Relaxed point defects in MgB9N (R-3m)

Each is one defect in a periodic cell, named by the atoms that it adds and removes. Nearby atoms may have rearranged, and its site needn't be the most stable one. Unless it was free, the lattice is the bulk crystal's, which may come from another functional.

One interstitial Au atom (AuB72Mg8N8, charge +3), loosely relaxed in r2SCAN:
89
Lattice="-5.4778 -3.1626 6.6623 0 6.3252 6.6623 -5.4778 3.1626 -6.6623" pbc="T T T"
B -4.611 2.671 -5.377
B -5.496 4.188 -5.393
B -6.394 2.642 -5.312
B -3.561 1.957 -4.051
B -7.4 2.056 -4.088
B -5.549 5.404 -4.061
Au -4.157 3.906 -3.451
Mg -6.089 2.829 -2.351
N -5.462 3.166 -0.524
B -5.46 1.674 -0.284
B -6.752 3.917 -0.281
B -4.179 3.898 -0.27
B -9.503 0.847 0.233
B -6.937 0.822 0.281
B -4.022 0.833 0.321
B -1.49 0.848 0.309
B -8.23 3.067 0.282
B -2.726 3.059 0.346
B -6.764 5.585 0.322
B -4.192 5.583 0.334
B -5.486 7.774 0.325
N -8.228 1.575 0.537
N -5.476 6.317 0.645
N -2.748 1.579 0.654
B -6.366 -0.524 1.343
B -4.608 -0.52 1.341
B -9.11 4.236 1.345
B -1.845 4.258 1.342
B -8.228 5.759 1.341
B -2.714 5.752 1.335
B -5.481 1.016 1.362
B -7.335 4.233 1.363
B -3.598 4.243 1.368
Mg -7.621 1.937 2.379
B -7.293 -1.137 2.592
B -3.646 -1.1 2.582
B -5.399 2.187 2.615
B -10.097 3.733 2.6
B -6.28 3.715 2.62
B -4.559 3.689 2.618
B -0.895 3.732 2.615
B -2.695 6.834 2.593
B -8.25 6.882 2.579
Mg -2.781 1.58 2.73
Mg -5.5 6.28 2.731
Mg -5.461 0.008 3.917
Mg -8.197 4.765 3.918
B -2.82 -0.609 4.035
B -10.099 2.722 4.044
Mg -2.77 4.72 3.955
B -7.411 7.352 4.032
B -8.161 -0.626 4.068
B -6.29 2.684 4.081
B -4.568 2.679 4.066
B -0.91 2.702 4.062
B -5.44 4.183 4.07
B -3.591 7.326 4.057
B -2.734 0.556 5.294
B -9.09 2.073 5.341
B -7.312 2.09 5.292
B -3.605 2.093 5.305
B -1.847 2.095 5.308
B -5.466 5.309 5.306
B -6.36 6.836 5.291
B -4.585 6.831 5.307
B -8.194 0.539 5.361
N -5.469 0.002 5.997
N -8.214 4.744 6.004
N -2.745 4.737 6.02
B -5.484 -1.471 6.297
B -6.735 0.733 6.347
B -4.192 0.744 6.329
B -8.208 3.277 6.33
B -2.737 3.258 6.343
B -9.486 5.481 6.309
B -6.928 5.48 6.326
B -4.023 5.483 6.345
B -1.482 5.471 6.365
B -6.74 2.427 6.946
B -4.193 2.42 6.962
B -5.477 4.641 6.964
N -5.47 3.163 7.279
Mg -5.443 3.169 9.338
B -5.496 1.044 10.718
B -7.32 4.188 10.692
B -3.656 4.213 10.685
B -4.614 3.661 11.932
B -5.498 2.149 11.98
B -6.367 3.646 11.98

One interstitial Au atom (AuB72Mg8N8, charge +1), loosely relaxed in r2SCAN:
89
Lattice="-5.4778 -3.1626 6.6623 0 6.3252 6.6623 -5.4778 3.1626 -6.6623" pbc="T T T"
B -6.358 2.68 -5.3
B -4.597 2.685 -5.327
B -5.47 4.216 -5.328
B -3.609 2.145 -4.086
B -5.428 5.341 -4.076
B -7.336 2.033 -4.046
Mg -5.461 3.225 -2.738
N -5.478 3.174 -0.67
B -4.2 3.938 -0.357
B -5.477 1.698 -0.342
B -6.761 3.898 -0.308
B -9.502 0.855 0.294
B -6.933 0.851 0.3
B -4.032 0.871 0.275
B -1.449 0.871 0.275
B -8.221 3.06 0.321
B -2.744 3.112 0.266
B -6.761 5.584 0.329
B -4.201 5.62 0.284
B -5.48 7.823 0.32
N -2.741 1.619 0.527
N -8.219 1.579 0.632
N -5.485 6.346 0.647
B -6.357 -0.478 1.338
B -5.488 1.053 1.337
B -3.659 4.282 1.289
B -1.827 4.278 1.29
B -2.742 5.803 1.319
B -4.595 -0.483 1.356
B -9.093 4.231 1.357
B -7.345 4.23 1.352
B -8.218 5.752 1.362
Mg -2.699 0.974 2.398
B -4.701 3.727 2.523
B -0.792 3.712 2.534
B -2.739 6.982 2.549
B -3.618 -1.123 2.617
B -7.346 -1.014 2.575
B -5.53 2.181 2.585
B -10.042 3.678 2.605
B -6.397 3.679 2.604
B -8.219 6.873 2.609
Mg -8.22 1.618 2.704
Mg -5.465 6.284 2.716
Au -2.765 3.226 3.396
Mg -5.471 0.072 3.923
Mg -8.212 4.745 3.931
B -8.22 -0.501 4.022
B -10.039 2.685 4.037
B -6.41 2.692 4.032
B -3.619 7.501 4.021
B -2.739 -0.619 4.091
B -4.718 2.602 4.103
B -0.782 2.613 4.087
B -5.518 4.172 4.051
B -7.345 7.379 4.054
Mg -2.691 5.479 4.301
B -8.221 0.61 5.277
B -2.742 0.55 5.326
B -9.094 2.131 5.29
B -7.35 2.131 5.283
B -1.824 2.066 5.343
B -5.482 5.303 5.3
B -6.358 6.835 5.297
B -4.594 6.846 5.28
B -3.669 2.061 5.356
N -5.484 0.012 5.993
N -8.219 4.776 6.003
N -2.74 4.74 6.131
B -5.479 -1.463 6.319
B -6.763 0.778 6.303
B -8.218 3.296 6.324
B -9.503 5.505 6.332
B -6.933 5.502 6.337
B -4.201 0.73 6.364
B -2.74 3.245 6.382
B -4.033 5.489 6.37
B -1.448 5.488 6.38
B -6.762 2.458 6.946
B -4.199 2.419 6.999
B -5.482 4.66 6.981
N -5.478 3.182 7.308
Mg -5.459 3.132 9.371
B -5.441 1.011 10.709
B -3.611 4.218 10.718
B -7.33 4.35 10.68
B -6.363 3.689 11.947
B -5.481 2.141 11.961
B -4.602 3.673 11.956

One interstitial Au atom (AuB72Mg8N8, charge -1), loosely relaxed in r2SCAN:
89
Lattice="-5.4778 -3.1626 6.6623 0 6.3252 6.6623 -5.4778 3.1626 -6.6623" pbc="T T T"
B -6.37 2.639 -5.329
B -4.595 2.581 -5.348
B -5.526 4.199 -5.348
B -7.4 2.051 -4.108
B -5.552 5.367 -4.091
Mg -6.092 2.968 -2.417
N -5.46 3.169 -0.54
B -5.46 1.673 -0.299
B -6.755 3.915 -0.286
B -4.161 3.914 -0.292
B -9.527 0.815 0.276
B -6.936 0.82 0.28
B -4.021 0.836 0.323
B -1.463 0.829 0.289
B -8.234 3.062 0.272
B -2.715 3.067 0.32
B -6.758 5.581 0.326
B -4.171 5.588 0.325
B -5.485 7.79 0.289
N -8.233 1.567 0.521
N -2.74 1.576 0.644
N -5.476 6.311 0.651
B -6.374 -0.535 1.347
B -4.612 -0.521 1.344
B -9.124 4.226 1.349
B -1.845 4.245 1.346
B -2.713 5.749 1.346
B -8.231 5.751 1.346
B -5.491 1.013 1.361
B -7.343 4.227 1.363
B -3.595 4.238 1.356
Mg -7.716 1.979 2.396
B -7.328 -1.159 2.595
B -3.653 -1.107 2.588
B -5.424 2.178 2.624
B -10.133 3.697 2.6
B -6.291 3.713 2.628
B -4.56 3.686 2.615
B -0.912 3.796 2.629
B -2.634 6.783 2.625
B -8.257 6.877 2.59
B -3.587 8.271 2.558
Mg -2.644 1.751 2.7
Mg -5.327 6.4 2.722
Au -9.557 0.745 3.322
Mg -5.609 -0.11 3.927
Mg -8.408 4.732 3.945
B -2.814 -0.603 4.021
B -0.878 2.712 4.047
Mg -2.559 4.844 3.953
B -7.39 7.371 4.023
B -8.109 -0.666 4.092
B -10.091 2.748 4.075
B -6.294 2.688 4.093
B -4.569 2.682 4.059
B -5.435 4.19 4.06
B -3.548 7.346 4.051
B -8.155 0.524 5.334
B -2.734 0.564 5.286
B -9.091 2.141 5.333
B -7.318 2.091 5.315
B -3.605 2.097 5.303
B -1.84 2.105 5.3
B -5.461 5.313 5.302
B -6.347 6.843 5.284
B -4.567 6.832 5.298
N -5.469 -0.011 5.998
N -8.212 4.742 6.002
N -2.746 4.733 6.02
B -5.494 -1.502 6.324
B -4.196 0.736 6.323
B -2.737 3.254 6.344
B -9.517 5.464 6.327
B -6.931 5.48 6.322
B -4.025 5.483 6.342
B -1.461 5.472 6.345
B -6.745 0.737 6.359
B -8.205 3.262 6.36
B -6.75 2.42 6.966
B -4.19 2.416 6.968
B -5.477 4.645 6.966
N -5.467 3.163 7.29
Mg -5.657 3.049 9.357
B -5.576 1.102 10.682
B -7.294 4.092 10.683
B -3.651 4.208 10.695
B -5.496 2.135 11.964
B -6.362 3.641 11.964
B -4.614 3.648 11.953

One interstitial Au atom (AuB72Mg8N8, charge +2, atomic moments summing to 0.8 μB), loosely relaxed in r2SCAN:
89
Lattice="-5.4778 -3.1626 6.6623 0 6.3252 6.6623 -5.4778 3.1626 -6.6623" pbc="T T T"
B -4.609 2.652 -5.351
B -5.524 4.208 -5.378
B -6.388 2.649 -5.323
B -3.585 1.969 -4.086
B -7.401 2.057 -4.098
B -5.555 5.384 -4.098
Mg -6.079 2.827 -2.375
N -5.459 3.166 -0.536
B -5.461 1.672 -0.292
B -6.751 3.917 -0.288
B -4.171 3.898 -0.274
B -9.521 0.839 0.257
B -6.941 0.821 0.276
B -4.021 0.835 0.319
B -1.483 0.835 0.293
B -8.232 3.065 0.278
B -2.723 3.06 0.345
B -6.76 5.585 0.321
B -4.192 5.58 0.328
B -5.492 7.788 0.316
N -8.233 1.572 0.525
N -5.475 6.318 0.646
N -2.747 1.577 0.655
B -6.37 -0.524 1.343
B -4.61 -0.519 1.343
B -9.11 4.233 1.346
B -1.84 4.251 1.347
B -8.226 5.756 1.342
B -2.717 5.756 1.337
B -5.482 1.015 1.358
B -7.334 4.232 1.361
B -3.595 4.241 1.366
Mg -7.629 1.929 2.368
B -7.315 -1.136 2.588
B -3.648 -1.101 2.584
B -5.403 2.183 2.616
B -10.106 3.723 2.599
B -6.284 3.712 2.622
B -4.56 3.687 2.617
B -0.89 3.722 2.62
B -2.708 6.847 2.589
B -8.252 6.882 2.58
Mg -2.733 1.595 2.724
Mg -5.464 6.308 2.726
Au -9.585 0.78 3.305
Mg -5.491 -0.016 3.92
Mg -8.23 4.76 3.922
B -2.815 -0.608 4.031
Mg -2.748 4.738 3.95
B -7.408 7.353 4.026
B -8.137 -0.645 4.088
B -6.292 2.681 4.084
B -4.568 2.676 4.063
B -0.899 2.709 4.06
B -10.104 2.757 4.067
B -5.441 4.182 4.068
B -3.586 7.338 4.05
B -2.734 0.559 5.291
B -9.084 2.083 5.333
B -7.307 2.087 5.307
B -3.605 2.093 5.305
B -1.845 2.097 5.305
B -5.467 5.307 5.305
B -6.359 6.832 5.288
B -4.583 6.83 5.302
B -8.169 0.528 5.361
N -5.468 -0.002 5.991
N -8.217 4.744 6.001
N -2.749 4.735 6.018
B -5.491 -1.484 6.302
B -4.195 0.74 6.329
B -8.201 3.273 6.332
B -2.736 3.257 6.343
B -9.499 5.482 6.318
B -6.933 5.478 6.326
B -4.025 5.483 6.343
B -1.476 5.476 6.347
B -6.733 0.739 6.355
B -6.74 2.424 6.962
B -4.191 2.417 6.967
B -5.479 4.643 6.967
N -5.467 3.165 7.291
Mg -5.468 3.16 9.359
B -5.503 1.049 10.722
B -7.325 4.178 10.69
B -3.655 4.213 10.691
B -4.619 3.659 11.943
B -5.497 2.143 11.972
B -6.374 3.648 11.964

One interstitial Au atom (AuB198Mg22N22, atomic moments summing to 0.5 μB), relaxed in r2SCAN:
243
Lattice="-10.9556 3.1626 -6.6623 2.7389 -11.0692 -6.6623 -2.7389 -1.5813 13.3247" pbc="T T T"
B -8.212 -6.902 -11.951
B -4.605 -8.998 -10.716
B -8.214 -5.748 -10.716
B -9.085 -4.24 -10.715
Mg -8.228 -7.92 -9.435
B -5.473 -8.494 -9.276
B -9.093 -5.25 -9.284
B -7.35 -5.248 -9.272
B -8.219 -3.739 -9.274
B -5.469 -7.358 -8.023
B -6.349 -5.827 -8.039
B -4.582 -5.821 -8.022
B -8.219 -2.582 -8.044
B -9.105 -1.054 -8.023
N -8.22 -7.913 -7.352
N -2.737 -7.904 -7.32
B -2.739 -9.386 -6.982
B -9.52 -7.18 -7.032
B -6.934 -7.177 -7.004
B -4.024 -7.164 -6.984
B -1.455 -7.168 -6.977
B -5.478 -4.649 -7.008
B -9.681 -2.413 -7.006
B -6.76 -2.417 -7.013
B -9.529 -5.505 -6.409
B -6.94 -5.501 -6.401
B -8.231 -3.258 -6.414
B -1.284 -10.223 -6.332
B 1.286 -10.231 -6.319
B -5.478 -8.008 -6.349
B -0.005 -8.003 -6.312
B -4.029 -5.482 -6.344
B -9.672 -0.739 -6.35
N -8.238 -4.755 -6.157
N -5.477 -9.488 -6.009
N 0.003 -9.485 -5.981
N -2.744 -4.746 -6.003
B -2.74 -10.038 -5.31
B -6.375 -6.846 -5.32
B -4.608 -6.829 -5.316
B -0.899 -6.829 -5.3
B -5.496 -5.291 -5.32
B -9.11 -2.096 -5.321
B -7.324 -2.101 -5.326
B -8.216 -0.569 -5.315
B -10.068 2.638 -5.305
Mg -7.705 -4.311 -4.3
B -2.76 -8.901 -4.063
B -9.079 -7.54 -4.125
B -7.323 -7.458 -4.061
B -3.636 -7.393 -4.055
B -1.891 -7.393 -4.055
B -10.104 -2.628 -4.058
B -8.214 0.561 -4.054
B -9.087 2.067 -4.053
B -8.161 -8.985 -4.043
B -5.429 -4.142 -4.038
B -6.294 -2.601 -4.034
B -4.566 -2.641 -4.044
Mg -5.481 -9.52 -3.924
Mg -0.031 -9.502 -3.89
Mg -2.722 -4.765 -3.911
Mg -11.013 0.012 -3.926
Mg -5.508 0.022 -3.918
Au -9.56 -5.576 -3.337
Mg -0.008 -6.338 -2.773
Mg -5.517 -6.376 -2.72
Mg -8.301 -1.555 -2.703
Mg -2.7 -1.604 -2.744
B -9.055 -8.454 -2.603
B -7.314 -8.488 -2.615
B -3.632 -8.405 -2.614
B -1.893 -8.408 -2.629
B -2.76 -6.893 -2.613
B -0.873 -3.652 -2.611
B -10.086 -3.567 -2.558
B -6.307 -3.635 -2.563
B -4.577 -3.645 -2.599
B -11.003 -2.1 -2.621
B -5.447 -2.13 -2.593
B -9.091 1.068 -2.611
B -7.347 1.067 -2.605
B -8.11 -6.973 -2.54
B -0.027 -10.519 -1.398
B -0.909 -8.991 -1.396
B 0.859 -8.991 -1.398
B -2.742 -5.757 -1.36
B -1.852 -4.224 -1.356
B -10.07 0.507 -1.353
B -10.057 -8.975 -1.345
B -6.358 -8.993 -1.337
B -4.597 -8.983 -1.35
B -8.16 -5.789 -1.286
B -9.088 -4.187 -1.292
B -7.31 -4.223 -1.313
B -3.617 -4.224 -1.347
B -10.961 -1.014 -1.348
B -5.47 -1.015 -1.337
B -6.363 0.51 -1.345
B -4.597 0.514 -1.341
N -0.004 -6.326 -0.689
N -2.737 -1.573 -0.657
N -5.469 -6.326 -0.638
N -8.208 -1.579 -0.634
N -10.936 -6.313 -0.509
B -1.474 -10.338 -0.356
B -0.02 -7.818 -0.365
B -4.029 -10.337 -0.326
B -10.938 -7.81 -0.267
B -5.478 -7.813 -0.311
B -9.64 -5.569 -0.256
B -6.738 -5.575 -0.273
B -4.188 -5.579 -0.319
B -1.284 -5.581 -0.335
B -8.196 -3.055 -0.275
B -2.736 -3.058 -0.321
B -9.5 -0.843 -0.313
B -6.927 -0.836 -0.309
B -4.02 -0.831 -0.314
B -1.455 -0.832 -0.319
B -10.958 1.677 -0.328
B -0.021 -11.182 0.269
B -9.491 -8.655 0.339
B -6.931 -8.652 0.333
B -4.027 -8.656 0.315
B -1.473 -8.658 0.274
B -2.736 -6.421 0.305
B -4.186 -3.897 0.325
B -1.28 -3.902 0.311
B -10.952 -1.683 0.324
B -5.47 -1.672 0.333
B 0 -1.679 0.319
B -9.499 0.837 0.314
B -6.93 0.843 0.322
B -8.193 -6.417 0.368
B -9.651 -3.895 0.363
B -6.742 -3.895 0.355
N -2.745 -7.908 0.631
N -8.21 -7.909 0.69
N -10.951 -3.163 0.685
N -5.46 -3.151 0.683
N 0.003 -3.162 0.651
B 0.876 -10.061 1.283
B -4.6 -10.01 1.344
B -0.905 -10.012 1.311
B -0.045 -8.456 1.291
B -3.617 -5.253 1.349
B -1.854 -5.245 1.336
B -2.733 -3.72 1.344
B -11.839 -0.514 1.349
B -10.066 -0.517 1.348
B -10.947 1.005 1.343
B -6.364 -10.008 1.354
B -5.473 -8.474 1.357
B -9.074 -5.243 1.396
B -7.306 -5.241 1.395
B -8.19 -3.714 1.394
B -6.359 -0.503 1.36
B -4.59 -0.503 1.355
B -0.885 -0.521 1.358
B -3.643 -10.588 2.594
B -1.912 -10.589 2.562
B -5.46 -7.339 2.613
B -0.08 -7.287 2.559
B -10.079 -5.82 2.62
B -6.324 -5.825 2.629
B -4.585 -5.827 2.616
B -0.893 -5.761 2.611
B -8.199 -2.579 2.628
B -2.738 -2.597 2.602
B -9.08 -1.074 2.607
B -7.338 -1.067 2.619
B -3.611 -1.087 2.6
B -1.868 -1.092 2.606
Mg -2.743 -7.799 2.701
Mg -8.219 -7.896 2.773
Mg -5.491 -3.165 2.767
Mg -10.946 -3.146 2.768
Mg -5.504 -9.466 3.912
Mg -8.187 -4.733 3.889
Mg -2.718 -4.702 3.921
Mg -10.917 -0.019 3.923
Mg -5.462 0.006 3.895
B -1.911 -11.603 4.037
B -2.813 -10.085 4.035
B -3.616 -2.098 4.042
B -2.756 -0.585 4.031
B -6.33 -6.838 4.056
B -4.587 -6.837 4.06
B -0.892 -6.792 4.055
B -5.458 -5.331 4.063
B -9.086 -2.07 4.053
B -7.344 -2.077 4.061
B -1.874 -2.09 4.052
B -8.215 -0.567 4.058
Mg -0.627 -9.695 4.292
B -0.885 -12.119 5.318
B -2.736 -8.94 5.326
B -3.614 -7.401 5.319
B -1.846 -7.392 5.321
B -5.476 -4.194 5.31
B -6.365 -2.66 5.307
B -4.595 -2.661 5.302
B -0.888 -2.651 5.311
B -10.07 -2.639 5.3
B -8.219 0.553 5.318
N -8.219 -4.747 5.98
N -2.739 -4.746 6.005
N -10.958 -0.002 6.01
N -5.494 -0.014 5.979
B -2.74 -6.225 6.349
B -6.932 -4.009 6.332
B -4.025 -4.007 6.339
B -1.455 -4.004 6.345
B -10.956 -1.482 6.34
B -5.483 -1.492 6.329
B -12.24 0.739 6.347
B -9.674 0.737 6.349
B -1.28 -8.733 6.416
B -4.197 -7.067 6.986
B -1.285 -7.057 7.004
B -5.478 -4.846 6.981
B -9.498 -2.328 6.975
B -6.933 -2.332 6.977
B -4.026 -2.33 6.971
B -1.454 -2.324 6.975
B -8.219 -0.106 6.982
N -8.217 -1.59 7.319
N -2.745 -1.588 7.297
B -1.873 -8.405 8.044
B -2.75 -6.873 8.024
B -6.356 -3.676 8.004
B -4.591 -3.675 8.006
B -5.481 -2.148 8.001
B -2.745 -5.738 9.275
B -3.607 -4.229 9.264
B -1.865 -4.232 9.269
B -5.502 -1.028 9.259
Mg -2.676 -1.549 9.377
B -1.869 -5.227 10.714
B -2.741 -3.72 10.711
B -6.383 -0.527 10.707
B -2.74 -2.591 11.973
